Relaxed structures: F-43m GaN(100) on Pa-3 RuTe2(100)

4 cells of GaN(100) on 1 of RuTe2(100), with [011] along [010]; the film is strained by +0.9% and +0.9% in the plane and −1.0% along its normal. The learned potential PET-MAD placed the film on the substrate, for up to three pairs of terminations. DFT then relaxed up to 6 Å on each side of the interface, with the rest of the substrate held and the rest of the film rigid, and the same atoms of each slab alone.

The strained slab of F-43m GaN(100) alone (36 Ga and 36 N atoms), relaxed in r2SCAN+rVV10:
72
Lattice="6.4169 0 0 0 6.4169 0 0 0 33.6" pbc="T T F"
N 6.318 0.687 6.709
N 3.114 3.895 6.709
Ga 0.009 2.015 7.91
Ga 3.218 2.567 7.91
Ga 3.218 5.223 7.91
Ga 0.009 5.776 7.909
N 1.609 2.283 9.012
N 4.818 2.299 9.013
N 1.609 5.507 9.012
N 4.818 5.492 9.013
Ga 1.621 0.687 10.13
Ga 4.8 0.687 10.119
Ga 1.591 3.895 10.118
Ga 4.83 3.895 10.13
N 3.213 0.687 11.242
N 6.416 0.687 11.233
N 0.005 3.895 11.242
N 3.207 3.895 11.233
Ga 0.002 2.285 12.343
Ga 3.21 2.297 12.343
Ga 0.002 5.505 12.343
Ga 3.21 5.494 12.343
N 1.606 2.291 13.453
N 4.814 2.291 13.453
N 1.606 5.499 13.453
N 4.814 5.499 13.453
Ga 1.606 0.687 14.566
Ga 4.814 0.687 14.566
Ga 1.606 3.895 14.566
Ga 4.814 3.895 14.566
N 0.001 0.687 15.679
N 3.21 0.687 15.679
N 0.001 3.895 15.679
N 3.21 3.895 15.679
Ga 0.001 2.291 16.793
Ga 3.21 2.291 16.793
Ga 0.001 5.499 16.793
Ga 3.21 5.499 16.793
N 1.606 2.291 17.906
N 4.814 2.291 17.906
N 1.606 5.499 17.906
N 4.814 5.499 17.906
Ga 1.606 0.687 19.019
Ga 4.814 0.687 19.019
Ga 1.606 3.895 19.019
Ga 4.814 3.895 19.019
N 0.001 0.687 20.133
N 3.21 0.687 20.133
N 0.001 3.895 20.133
N 3.21 3.895 20.133
Ga 0.001 2.291 21.246
Ga 3.21 2.291 21.246
Ga 0.001 5.499 21.246
Ga 3.21 5.499 21.246
N 1.606 2.291 22.355
N 4.814 2.29 22.371
N 1.606 5.499 22.371
N 4.814 5.5 22.355
Ga 1.607 0.705 23.461
Ga 4.815 0.668 23.465
Ga 1.606 3.877 23.465
Ga 4.815 3.913 23.461
N 0.006 0.687 24.587
N 3.207 0.688 24.587
N 3.215 3.895 24.587
N 6.416 3.896 24.587
Ga 3.483 2.296 25.678
Ga 6.146 2.296 25.674
Ga 0.274 5.504 25.678
Ga 2.938 5.504 25.674
N 4.816 2.235 26.884
N 1.607 5.444 26.884

The interface (36 Ga, 36 N, 14 Ru and 28 Te atoms), relaxed in r2SCAN+rVV10:
114
Lattice="6.4169 0 0 0 6.4169 0 0 0 56" pbc="T T F"
Te 5.562 2.361 7.271
Te 4.054 5.566 7.269
Ru 6.342 0.066 8.239
Ru 3.275 3.271 8.239
Te 2.391 0.839 8.821
Te 0.813 4.051 8.816
Te 5.585 0.839 10.508
Te 4.038 4.048 10.506
Ru 6.411 3.206 11.294
Ru 3.214 6.415 11.294
Te 2.395 2.395 12.108
Te 0.814 5.603 12.108
Te 5.603 2.395 13.689
Te 4.022 5.603 13.689
Ru 0 0 14.503
Ru 3.208 3.208 14.503
Te 2.395 0.814 15.317
Te 0.814 4.022 15.317
Te 5.603 0.814 16.897
Te 4.022 4.022 16.897
Ru 3.208 0 17.711
Ru 0 3.208 17.711
Te 2.395 2.395 18.525
Te 0.814 5.603 18.525
Te 5.603 2.395 20.106
Te 4.022 5.603 20.106
Ru 0 0 20.92
Ru 3.208 3.208 20.92
Te 2.395 0.814 21.734
Te 0.814 4.022 21.734
Te 5.603 0.838 23.32
Te 4.024 4.046 23.32
Ru 3.207 0.027 24.152
Ru 0.002 3.235 24.152
Te 2.37 2.424 24.912
Te 0.839 5.632 24.911
Te 5.537 2.451 26.567
Te 4.091 5.66 26.567
Ru 0.04 0.121 27.264
Ru 3.17 3.329 27.264
Te 2.311 1.101 28.262
Te 0.9 4.309 28.263
Ga 6.015 0.955 29.418
Ga 3.614 4.163 29.418
N 1.419 1.213 30.243
N 1.794 4.421 30.243
N 4.625 1.214 30.538
N 5.005 4.422 30.538
Ga 1.617 2.805 31.416
Ga 1.597 6.014 31.416
Ga 4.846 2.805 31.558
Ga 4.784 6.013 31.558
N 0.068 2.803 32.604
N 3.174 2.818 32.597
N 0.039 6.027 32.597
N 3.145 6.012 32.604
Ga 0.029 1.203 33.713
Ga 3.189 1.21 33.702
Ga 0.024 4.419 33.702
Ga 3.184 4.412 33.713
N 1.611 1.207 34.837
N 4.815 1.207 34.796
N 1.602 4.415 34.837
N 4.815 4.416 34.796
Ga 1.607 2.812 35.926
Ga 4.815 2.812 35.926
Ga 1.607 6.02 35.926
Ga 4.815 6.02 35.926
N 0.003 2.812 37.039
N 3.211 2.812 37.039
N 0.003 6.02 37.039
N 3.211 6.02 37.039
Ga 0.003 1.207 38.153
Ga 3.211 1.207 38.153
Ga 0.003 4.416 38.153
Ga 3.211 4.416 38.153
N 1.607 1.207 39.266
N 4.815 1.207 39.266
N 1.607 4.416 39.266
N 4.815 4.416 39.266
Ga 1.607 2.812 40.379
Ga 4.815 2.812 40.379
Ga 1.607 6.02 40.379
Ga 4.815 6.02 40.379
N 0.003 2.812 41.493
N 3.211 2.812 41.493
N 0.003 6.02 41.493
N 3.211 6.02 41.493
Ga 0.003 1.207 42.606
Ga 3.211 1.207 42.606
Ga 0.003 4.416 42.606
Ga 3.211 4.416 42.606
N 1.607 1.207 43.719
N 4.815 1.207 43.719
N 1.607 4.416 43.719
N 4.815 4.416 43.719
Ga 1.608 2.812 44.825
Ga 4.816 2.812 44.827
Ga 1.608 6.021 44.827
Ga 4.816 6.02 44.825
N 0.009 2.811 45.935
N 3.207 2.811 45.935
N 3.218 6.019 45.935
N 6.416 6.02 45.935
Ga 0.004 1.208 47.054
Ga 3.213 1.206 47.053
Ga 0.005 4.415 47.053
Ga 3.212 4.416 47.054
N 4.817 1.139 48.171
N 1.609 1.275 48.168
N 1.609 4.347 48.171
N 4.817 4.484 48.168
Ga 4.814 2.813 48.722
Ga 1.605 6.021 48.722

The strained slab of F-43m GaN(100) alone (36 Ga and 36 N atoms), relaxed in r2SCAN+rVV10:
72
Lattice="6.4169 0 0 0 6.4169 0 0 0 32" pbc="T T F"
Ga 0.005 1.255 6.522
Ga 3.213 4.463 6.522
N 1.682 1.255 7.09
N 4.744 1.255 7.089
N 1.536 4.463 7.089
N 4.89 4.463 7.09
Ga 1.609 2.86 8.209
Ga 4.817 2.859 8.209
Ga 1.609 6.067 8.209
Ga 4.817 6.068 8.209
N 0.005 2.866 9.333
N 3.213 2.851 9.332
N 0.005 6.06 9.333
N 3.213 6.074 9.333
Ga 0.005 1.254 10.438
Ga 3.214 1.254 10.442
Ga 0.005 4.463 10.441
Ga 3.214 4.463 10.438
N 1.608 1.254 11.549
N 4.82 1.254 11.549
N 1.611 4.462 11.549
N 4.816 4.462 11.549
Ga 1.61 2.858 12.656
Ga 4.818 2.858 12.656
Ga 1.61 6.066 12.656
Ga 4.818 6.066 12.656
N 0.006 2.858 13.77
N 3.214 2.858 13.77
N 0.006 6.066 13.77
N 3.214 6.066 13.77
Ga 0.006 1.254 14.883
Ga 3.214 1.254 14.883
Ga 0.006 4.462 14.883
Ga 3.214 4.462 14.883
N 1.61 1.254 15.996
N 4.818 1.254 15.996
N 1.61 4.462 15.996
N 4.818 4.462 15.996
Ga 1.61 2.858 17.11
Ga 4.818 2.858 17.11
Ga 1.61 6.066 17.11
Ga 4.818 6.066 17.11
N 0.006 2.858 18.223
N 3.214 2.858 18.223
N 0.006 6.066 18.223
N 3.214 6.066 18.223
Ga 0.006 1.254 19.337
Ga 3.214 1.254 19.337
Ga 0.006 4.462 19.337
Ga 3.214 4.462 19.337
N 1.61 1.254 20.45
N 4.818 1.254 20.45
N 1.61 4.462 20.45
N 4.818 4.462 20.45
Ga 1.611 2.858 21.556
Ga 4.82 2.858 21.557
Ga 1.611 6.067 21.557
Ga 4.819 6.067 21.556
N 0.013 2.857 22.666
N 3.21 2.857 22.666
N 0.002 6.066 22.666
N 3.221 6.066 22.666
Ga 0.007 1.254 23.784
Ga 3.217 1.253 23.784
Ga 0.008 4.461 23.784
Ga 3.216 4.462 23.784
N 4.82 1.185 24.902
N 1.612 1.321 24.898
N 1.612 4.394 24.902
N 4.82 4.53 24.898
Ga 4.817 2.859 25.453
Ga 1.608 6.067 25.453
